Relaxed structures from a DFT study of an O dangling bond (backed by one Si) near the interface of SiO2 on the polar faces of 4H-SiC

They can include metastable forms and reference structures, such as a clean host or a free molecule. Learned potentials proposed many of the starting structures, and made any amorphous part.

A periodic cell (C182H15O126Si240, charge -1), relaxed in HSE06:
563
Lattice="10.6704 11.089 0 -11.524 11.089 0 -0.8096 0.6209 25.9901" pbc="T T T"
C 4.056 4.633 0.512
C 3.631 15.721 0.514
C 3.164 7.624 0.636
C 2.738 18.713 0.638
C 0.967 5.299 0.735
C -4.945 6.863 0.714
C 6.152 6.863 0.714
C -2.827 9.031 0.713
C 8.271 9.031 0.714
C -3.562 12.136 0.744
C 7.535 12.136 0.745
C -6.591 12.721 0.659
C 4.508 12.721 0.659
C 0.54 16.389 0.734
C 1.885 2.381 0.775
C -1.084 3.052 0.805
C -1.914 6.067 0.815
C 0.18 8.29 0.816
C -5.795 9.817 0.793
C 5.303 9.816 0.793
C -8.781 10.561 0.774
C 2.317 10.561 0.773
C -0.674 11.202 0.779
C 10.423 11.202 0.782
C 1.459 13.47 0.774
C -1.512 14.14 0.804
C -4.494 14.979 0.79
C 6.604 14.979 0.791
C -2.341 17.157 0.814
C -0.246 19.379 0.817
Si 2.749 5.851 1.18
Si -7.897 13.986 1.243
Si 3.2 13.986 1.243
Si 2.323 16.94 1.18
Si -6.224 8.086 1.341
Si 4.872 8.085 1.34
Si -4.065 10.327 1.281
Si 7.032 10.326 1.282
Si -5.791 16.217 1.302
Si 5.306 16.218 1.303
Si 0.605 3.579 1.399
Si -2.362 4.32 1.402
Si -0.228 6.585 1.446
Si -3.246 7.322 1.357
Si 1.892 8.819 1.353
Si -1.119 9.501 1.386
Si -7.064 11.043 1.373
Si 4.032 11.043 1.372
Si -10.066 11.75 1.395
Si 1.03 11.75 1.392
Si -4.929 13.264 1.362
Si 6.168 13.264 1.363
Si 0.178 14.668 1.397
Si -2.788 15.409 1.399
Si -0.655 17.673 1.446
Si -3.673 18.41 1.357
Si 1.466 19.907 1.355
Si -1.545 20.589 1.389
Si -1.892 12.454 1.509
Si 9.204 12.454 1.512
C 2.749 5.842 3.131
C 2.322 16.931 3.131
C -3.223 7.319 3.239
C -6.222 8.072 3.224
C 4.875 8.072 3.223
C 1.903 8.805 3.24
C -4.065 10.313 3.199
C 7.032 10.313 3.199
C -7.064 11.036 3.25
C 4.033 11.036 3.25
C -4.932 13.24 3.246
C 6.166 13.24 3.247
C -7.905 13.987 3.17
C 3.193 13.986 3.169
C -5.799 16.2 3.202
C 5.299 16.2 3.202
C -3.651 18.408 3.239
C 1.477 19.894 3.241
C 0.618 3.609 3.274
C -2.363 4.357 3.272
C -0.223 6.571 3.298
C -1.1 9.521 3.267
C -10.057 11.757 3.272
C 1.04 11.757 3.27
C -1.923 12.477 3.342
C 9.174 12.477 3.344
C 0.191 14.697 3.273
C -2.79 15.447 3.27
C -0.65 17.661 3.298
C -1.527 20.61 3.268
Si 2.34 4.126 3.828
Si 4.446 6.341 3.828
Si -4.508 8.572 3.839
Si 6.589 8.572 3.84
Si -6.217 14.476 3.849
Si 4.881 14.476 3.849
Si 1.913 15.214 3.827
Si 4.019 17.43 3.828
Si 0.209 1.895 3.93
Si -0.654 4.844 3.899
Si -3.662 5.595 3.859
Si 1.496 7.072 3.857
Si -1.518 7.804 3.893
Si -7.492 9.307 3.871
Si 3.604 9.307 3.871
Si 0.616 10.026 3.886
Si -2.374 10.75 3.905
Si 8.723 10.75 3.906
Si -5.355 11.518 3.868
Si 5.742 11.518 3.868
Si -8.34 12.268 3.864
Si 2.756 12.268 3.863
Si -0.218 12.984 3.928
Si -3.228 13.722 3.896
Si 7.869 13.722 3.898
Si -1.081 15.933 3.898
Si -4.089 16.684 3.859
Si 1.069 18.161 3.857
Si -1.945 18.893 3.894
Si 0.19 21.115 3.887
C 2.342 4.126 5.737
C -3.657 5.596 5.748
C 4.451 6.344 5.73
C 1.492 7.073 5.75
C -4.509 8.566 5.737
C 6.587 8.566 5.738
C -6.213 14.47 5.747
C 4.884 14.47 5.747
C 1.916 15.215 5.736
C -4.085 16.686 5.747
C 4.025 17.433 5.73
C 1.066 18.163 5.749
C 0.199 1.897 5.801
C -0.656 4.85 5.775
C -1.514 7.807 5.773
C -7.492 9.305 5.763
C 3.605 9.305 5.763
C 0.62 10.029 5.778
C -2.375 10.754 5.782
C 8.721 10.755 5.784
C -5.356 11.506 5.757
C 5.741 11.506 5.758
C -8.341 12.263 5.763
C 2.756 12.262 5.762
C -0.227 12.986 5.799
C -3.229 13.721 5.773
C 7.868 13.721 5.775
C -1.083 15.939 5.773
C -1.942 18.897 5.773
C 0.193 21.119 5.779
Si 0.64 3.629 6.384
Si -2.371 4.362 6.376
Si 2.762 5.845 6.386
Si -0.217 6.579 6.374
Si -3.235 7.328 6.364
Si -6.214 8.067 6.372
Si 4.882 8.068 6.374
Si 1.906 8.798 6.393
Si -1.088 9.531 6.402
Si -4.084 10.278 6.399
Si 7.013 10.278 6.4
Si -7.061 11.027 6.394
Si 4.035 11.027 6.394
Si -10.043 11.758 6.407
Si 1.054 11.757 6.407
Si -1.947 12.484 6.388
Si 9.15 12.484 6.389
Si -4.94 13.227 6.38
Si 6.157 13.227 6.381
Si -7.912 13.982 6.391
Si 3.185 13.982 6.39
Si 0.213 14.718 6.383
Si -2.798 15.451 6.374
Si -5.797 16.201 6.363
Si 5.301 16.201 6.362
Si 2.335 16.933 6.384
Si -0.644 17.668 6.372
Si -3.662 18.417 6.364
Si 1.48 19.887 6.392
Si -1.515 20.62 6.402
C -0.212 6.584 8.246
C -3.236 7.335 8.236
C -2.794 15.448 8.248
C -5.799 16.203 8.243
C 5.298 16.202 8.242
C -0.639 17.673 8.244
C -3.664 18.424 8.236
C 0.645 3.63 8.259
C -2.367 4.359 8.25
C 2.759 5.844 8.281
C -6.211 8.066 8.264
C 4.885 8.066 8.267
C -9.19 8.799 8.279
C 1.906 8.798 8.28
C -1.086 9.536 8.282
C -4.084 10.281 8.286
C 7.012 10.281 8.288
C -7.063 11.023 8.287
C 4.034 11.023 8.287
C -10.045 11.761 8.293
C 1.052 11.76 8.292
C -1.948 12.481 8.255
C 9.149 12.481 8.258
C -4.944 13.217 8.259
C 6.153 13.216 8.26
C -7.911 13.976 8.286
C 3.186 13.976 8.285
C 0.218 14.719 8.256
C 2.333 16.932 8.278
C -1.513 20.626 8.283
Si -1.935 6.117 8.825
Si -1.484 14.196 8.848
Si -4.533 14.948 8.836
Si 6.564 14.948 8.836
Si -2.362 17.205 8.824
Si -1.057 3.107 8.85
Si 1.053 5.348 8.913
Si -4.934 6.833 8.889
Si -7.908 7.567 8.917
Si 3.187 7.568 8.921
Si 0.198 8.303 8.904
Si -2.801 9.048 8.904
Si -5.789 9.786 8.923
Si 5.307 9.786 8.926
Si -8.765 10.524 8.918
Si 2.331 10.524 8.918
Si -11.761 11.268 8.909
Si -0.665 11.268 8.909
Si -3.65 12.009 8.917
Si 7.447 12.008 8.918
Si -6.641 12.742 8.943
Si 4.454 12.742 8.944
Si -9.614 13.492 8.927
Si 1.483 13.492 8.926
Si -7.491 15.699 8.92
Si 3.606 15.698 8.919
Si 0.626 16.437 8.91
Si -5.361 17.922 8.89
Si -0.229 19.391 8.902
Si -3.228 20.136 8.904
C -1.044 3.094 10.707
C -1.935 6.122 10.669
C -1.471 14.184 10.703
C -4.542 14.937 10.682
C 6.556 14.937 10.683
C -2.362 17.211 10.668
C 1.052 5.343 10.819
C -4.932 6.831 10.781
C -7.904 7.569 10.818
C 3.191 7.571 10.824
C 0.194 8.296 10.79
C -2.802 9.047 10.794
C -5.788 9.785 10.823
C 5.307 9.786 10.827
C -8.769 10.526 10.803
C 2.328 10.524 10.801
C -11.765 11.276 10.797
C -0.669 11.276 10.793
C -3.646 12.013 10.821
C 7.451 12.013 10.824
C -9.616 13.5 10.828
C 1.481 13.501 10.825
C -7.486 15.7 10.822
C 3.611 15.698 10.821
C 0.626 16.435 10.812
C -5.36 17.921 10.783
C -0.232 19.386 10.787
C -3.229 20.135 10.794
C -6.644 12.74 10.867
C 4.452 12.74 10.868
Si -2.365 4.355 11.089
Si -2.792 15.443 11.09
Si -5.327 5.094 11.386
Si -0.258 6.563 11.397
Si -3.215 7.301 11.385
Si -9.2 8.8 11.418
Si 1.893 8.804 11.428
Si -1.084 9.546 11.396
Si -4.078 10.283 11.441
Si 7.019 10.28 11.44
Si -10.051 11.766 11.408
Si 1.044 11.765 11.407
Si -5.752 16.182 11.388
Si -0.684 17.65 11.394
Si -3.642 18.388 11.386
Si -1.511 20.632 11.393
Si -1.511 1.427 11.455
Si 0.603 3.623 11.457
Si 2.764 5.845 11.456
Si -6.196 8.062 11.463
Si 4.9 8.062 11.468
Si -7.074 10.999 11.484
Si 4.018 11 11.487
Si -1.937 12.517 11.456
Si -4.917 13.254 11.454
Si 6.177 13.254 11.451
Si -7.923 13.991 11.501
Si 3.17 13.99 11.505
Si 0.176 14.715 11.454
Si 2.337 16.933 11.452
C -2.358 4.337 12.811
C -2.787 15.426 12.81
C 1.046 11.769 13.25
C -5.28 5.08 13.262
C -0.286 6.532 13.292
C -3.196 7.268 13.274
C -9.219 8.796 13.289
C 1.871 8.803 13.302
C -1.082 9.56 13.258
C -4.079 10.282 13.323
C 7.02 10.279 13.324
C -10.047 11.767 13.262
C -5.706 16.17 13.263
C -0.712 17.621 13.289
C -3.624 18.357 13.276
C -1.508 20.647 13.258
C -1.515 1.452 13.428
C 0.563 3.626 13.407
C 2.784 5.861 13.358
C -6.177 8.055 13.399
C 4.918 8.056 13.405
C -7.076 10.98 13.404
C 4.015 10.983 13.408
C -1.941 12.544 13.417
C -4.901 13.267 13.378
C 6.193 13.267 13.379
C 0.137 14.724 13.39
C 2.357 16.948 13.353
C -7.942 14.011 13.458
C 3.152 14.01 13.463
Si -0.905 4.794 13.84
Si -3.46 5.438 13.785
Si -1.502 7.819 13.839
Si -1.332 15.878 13.84
Si -3.884 16.521 13.791
Si -1.928 18.901 13.836
Si -2.744 2.882 13.87
Si -6.543 6.298 13.916
Si 4.558 6.297 13.922
Si 1.418 7.075 13.896
Si -10.479 10.046 13.879
Si 0.608 10.065 13.9
Si -2.368 10.779 13.928
Si 8.728 10.773 13.927
Si -3.163 13.969 13.878
Si 0.993 18.159 13.89
Si 0.225 1.873 13.992
Si 2.246 4.198 14.04
Si -4.431 8.528 13.956
Si 6.665 8.524 13.957
Si -7.54 9.214 14.033
Si 3.551 9.218 14.04
Si -5.351 11.521 13.977
Si 5.739 11.517 13.963
Si -8.361 12.236 13.961
Si 2.716 12.235 13.98
Si -0.2 12.973 13.988
Si -6.173 14.503 13.956
Si 4.917 14.503 13.957
Si 1.814 15.285 14.041
C -2.379 4.408 15.126
C -2.803 15.493 15.128
H 1.255 7.136 15.343
H 0.834 18.231 15.337
O -6.3 6.162 15.542
O 4.803 6.157 15.547
O -1.559 7.938 15.466
O -10.426 10.213 15.522
O 0.626 10.255 15.536
O -2.373 10.501 15.545
O -1.979 19.03 15.464
O -4.104 8.549 15.582
O 6.998 8.557 15.584
O -7.772 8.929 15.646
O 8.738 10.507 15.555
O -5.462 11.538 15.586
O 5.648 11.523 15.578
O -8.573 12.119 15.59
O 2.495 12.11 15.597
O 0.024 12.811 15.609
O -6.014 14.715 15.581
O 5.092 14.721 15.584
O 0.426 1.654 15.65
O 1.989 4.482 15.654
O 3.325 8.934 15.653
O 1.567 15.584 15.652
Si -2.609 9.001 16.12
Si -3.03 20.084 16.121
H -2.398 4.45 16.211
Si -9.994 11.63 16.216
Si 1.034 11.687 16.249
H -2.81 15.509 16.214
Si -6.332 15.995 16.517
Si 4.758 16.005 16.512
H -0.693 1.761 17.095
Si 2.405 5.134 17.089
O 2.449 6.747 17.077
Si -8.017 8.239 17.111
Si 3.074 8.247 17.117
Si 5.804 11.821 17.142
Si 1.97 16.217 17.097
O 2.018 17.834 17.085
Si -5.224 11.855 17.151
O -3.97 12.823 17.294
O 7.035 12.848 17.318
O -7.643 15.657 17.393
O 3.455 15.657 17.394
O -4.826 5.28 17.645
O -5.244 16.35 17.643
O -2.346 8.921 17.682
O 4.474 12.532 17.74
O -2.76 20.017 17.685
O -6.565 8.186 17.798
O 4.534 8.189 17.796
O -5.017 10.392 17.845
O -9.874 11.485 17.815
O 1.284 11.495 17.827
O -6.563 12.573 17.758
O 6.086 10.389 17.855
O -1.074 1.545 17.955
O -9.02 9.091 18.054
O 2.075 9.078 18.071
O -1.378 12.479 18.06
O 1.512 4.589 18.322
O 1.096 15.677 18.34
Si -2.729 13.127 18.356
Si 8.182 13.242 18.382
O -2.386 3.775 18.498
O -2.738 14.811 18.456
Si -5.512 9.074 18.631
Si 5.596 9.052 18.635
O -2.148 6.47 18.713
O -2.549 17.533 18.661
Si -2.709 7.981 18.932
Si -9.616 10.312 18.933
Si 1.484 10.322 18.933
Si -3.115 19.026 18.912
O -4.321 8.062 19.044
O -4.727 19.134 19.02
Si -6.947 13.316 19.144
Si 4.144 13.292 19.135
Si -5.216 5.025 19.238
O -8.522 13.69 19.25
Si -5.601 16.128 19.25
O 2.595 13.7 19.279
O 5.087 14.554 19.39
Si -2.773 16.09 19.413
Si -2.403 5.064 19.481
O -6.075 14.608 19.455
Si 1.903 3.705 19.638
O 0.096 9.996 19.673
Si 1.472 14.785 19.654
H 4.396 16.997 19.718
H -6.616 17.066 19.725
O -0.356 21.101 19.65
O -3.447 12.608 19.784
O 7.748 12.555 19.781
O 4.905 9.549 19.995
O -6.227 9.568 19.98
O -3.877 5.22 20.128
O -4.238 16.284 20.096
O 0.549 2.999 20.18
O -8.585 10.646 20.156
O 2.538 10.64 20.152
O 0.154 14.061 20.223
O -2.455 19.636 20.243
O -2.043 8.585 20.255
O 4.558 12.241 20.281
O -6.586 12.264 20.305
O -1.316 4.823 20.644
O -1.689 15.923 20.601
Si -7.035 10.769 20.666
Si 4.079 10.753 20.659
Si -1.016 9.705 20.799
Si -1.435 20.75 20.798
O 2.44 4.658 20.867
O 2.023 15.744 20.88
Si -2.874 12.269 21.229
Si -0.498 3.579 21.281
O 9.226 10.939 21.29
O -1.877 10.978 21.285
Si 8.255 12.237 21.273
Si -0.928 14.661 21.273
O -1.521 2.425 21.733
O -1.974 13.537 21.732
O 1.053 6.697 21.762
O 0.639 17.781 21.769
O -0.263 9.018 22.074
O -0.665 20.093 22.066
Si 1.658 5.245 22.164
O -6.574 10.674 22.22
O 4.533 10.675 22.217
O -4.166 12.025 22.222
O 6.935 12.026 22.211
Si 1.226 16.32 22.172
O 0.423 4.21 22.478
O -0.017 15.302 22.486
Si 0.189 7.643 22.753
Si -0.227 18.716 22.76
Si -5.465 11.529 23.057
Si 5.631 11.527 23.061
O -1.12 6.785 23.222
O -1.547 17.878 23.225
O 2.536 5.493 23.505
O 2.103 16.573 23.516
O -6.304 12.649 23.845
O 4.799 12.654 23.839
O 1.144 7.924 24.042
O -2.265 4.461 24.131
O -2.701 15.556 24.136
O 0.718 19.01 24.051
O -7.402 14.788 24.246
O 3.706 14.789 24.249
O -1.341 2.034 24.344
O -6.026 5.997 24.328
O -7.166 8.188 24.29
O -4.423 8.247 24.308
O 3.93 8.186 24.288
O -4.939 10.651 24.303
O 6.17 10.658 24.301
O -1.763 13.128 24.346
O -6.451 17.085 24.328
O -4.852 19.339 24.307
O -8.719 10.119 24.355
O 2.381 10.12 24.355
O -2.387 10.379 24.364
O -11.099 11.253 24.357
O -0.001 11.253 24.357
O -8.899 12.675 24.389
O 2.204 12.674 24.387
O -2.812 21.467 24.363
Si -1.502 5.877 24.491
Si -1.931 16.966 24.491
Si -7.847 16.262 24.612
Si 3.25 16.261 24.614
Si -5.783 7.518 24.837
Si 5.312 7.517 24.837
Si -8.662 8.564 24.778
Si 2.433 8.564 24.774
Si -3.788 9.68 24.847
Si -7.441 13.289 24.761
Si 3.659 13.291 24.762
Si 7.313 9.677 24.85
Si -9.599 11.325 24.922
Si 1.498 11.326 24.92
Si -1.468 11.633 24.904
Si 9.631 11.631 24.91
Si -2.301 3.123 25.073
Si -2.729 14.213 25.069
O -0.097 5.663 25.315
O -0.527 16.752 25.315
O -2.538 6.764 25.375
O -4.078 13.234 25.361
O 7.019 13.235 25.362
O -2.962 17.861 25.375
H 0.992 3.009 25.671
H -0.649 8.866 25.712
H -6.632 10.45 25.691
H 4.464 10.449 25.69
H 0.566 14.099 25.67
H -5.274 15.586 25.686
H 5.823 15.587 25.687
H -1.075 19.954 25.713
